Relaxed point defects in Li2MoO4 (R-3)

Each is one defect in a periodic cell, named by the atoms that it adds and removes. Nearby atoms may have rearranged, and its site needn't be the most stable one. Unless it was free, the lattice is the bulk crystal's, which may come from another functional.

One O vacancy (Li24Mo12O47), relaxed in r2SCAN:
83
Lattice="7.1549 -4.1309 6.3577 -7.1549 -4.1309 6.3577 0 0 -19.0731" pbc="T T T"
O 2.174 -1.337 -16.708
Li 1.711 -2.289 -15.114
Li -1.23 -2.613 -13.48
O 2.143 -1.563 -13.374
Li 4.23 -4.433 -11.874
O 2.32 -4.048 -11.911
O -0.104 -2.564 -11.896
Mo 1.657 -2.415 -11.898
O -4.72 -2.993 -11.796
O 2.164 -1.55 -10.437
O 4.906 -5.359 -10.286
O -2.485 -4.1 -10.32
Mo -4.231 -3.865 -10.332
Li -1.218 -2.641 -10.326
O 0.235 -5.637 -10.204
O -4.737 -3.036 -8.853
O 2.293 -4.208 -8.751
Mo 1.226 -5.613 -8.738
Li 4.237 -4.376 -8.747
Li 1.677 -2.372 -8.702
O -0.277 -2.665 -8.594
O 0.215 -5.619 -7.281
Li -1.771 -5.897 -7.162
O -2.355 -4.054 -7.119
Li -4.281 -3.884 -7.119
Mo -1.281 -2.655 -7.131
O 2.19 -1.382 -7.126
O 4.716 -5.219 -7.023
O -0.294 -2.649 -5.662
Mo 4.203 -4.374 -5.554
O 2.454 -4.144 -5.576
O -4.869 -2.892 -5.555
Li 1.627 -2.388 -5.57
Li 1.173 -5.603 -5.548
O -2.206 -6.717 -5.41
O 4.69 -5.243 -4.087
Mo -1.689 -5.855 -3.95
O 0.073 -5.695 -3.965
Li -4.253 -3.833 -3.978
O -2.366 -4.228 -3.939
Li -1.275 -2.624 -3.94
O 2.131 -1.562 -3.851
O -2.168 -6.714 -2.479
Li 1.227 -5.63 -2.4
Li 4.25 -4.402 -2.355
O 2.35 -4.042 -2.389
O -0.106 -2.607 -2.37
Mo 1.652 -2.421 -2.381
O -4.74 -3.059 -2.238
O 2.158 -1.542 -0.926
Li -1.656 -5.896 -0.754
O 4.864 -5.337 -0.786
O -2.477 -4.143 -0.761
Mo -4.224 -3.909 -0.767
Li -1.236 -2.657 -0.792
O 0.267 -5.615 -0.655
O -4.732 -3.061 0.701
O -2.2 -6.905 0.82
Mo 1.269 -5.579 0.801
Li 4.255 -4.347 0.782
O 2.319 -4.165 0.763
Li 1.678 -2.34 0.797
O -0.265 -2.673 0.931
O 0.292 -5.564 2.288
Li -1.675 -5.895 2.378
O -2.314 -4.067 2.43
Li -4.261 -3.902 2.428
Mo -1.233 -2.674 2.414
O 4.626 -5.268 2.462
O -0.204 -2.683 3.863
Li 1.224 -5.69 4.002
Mo 4.354 -4.421 3.989
O -4.895 -2.916 3.981
O -2.157 -6.699 4.111
O 4.627 -5.295 5.507
Li -4.261 -3.84 5.548
Mo -1.659 -5.823 5.569
O 0.105 -5.649 5.558
O -2.354 -4.202 5.575
O -2.14 -6.685 7.034
Li 1.228 -5.657 7.149
Li -1.709 -5.879 8.793
O -2.43 -6.823 10.343
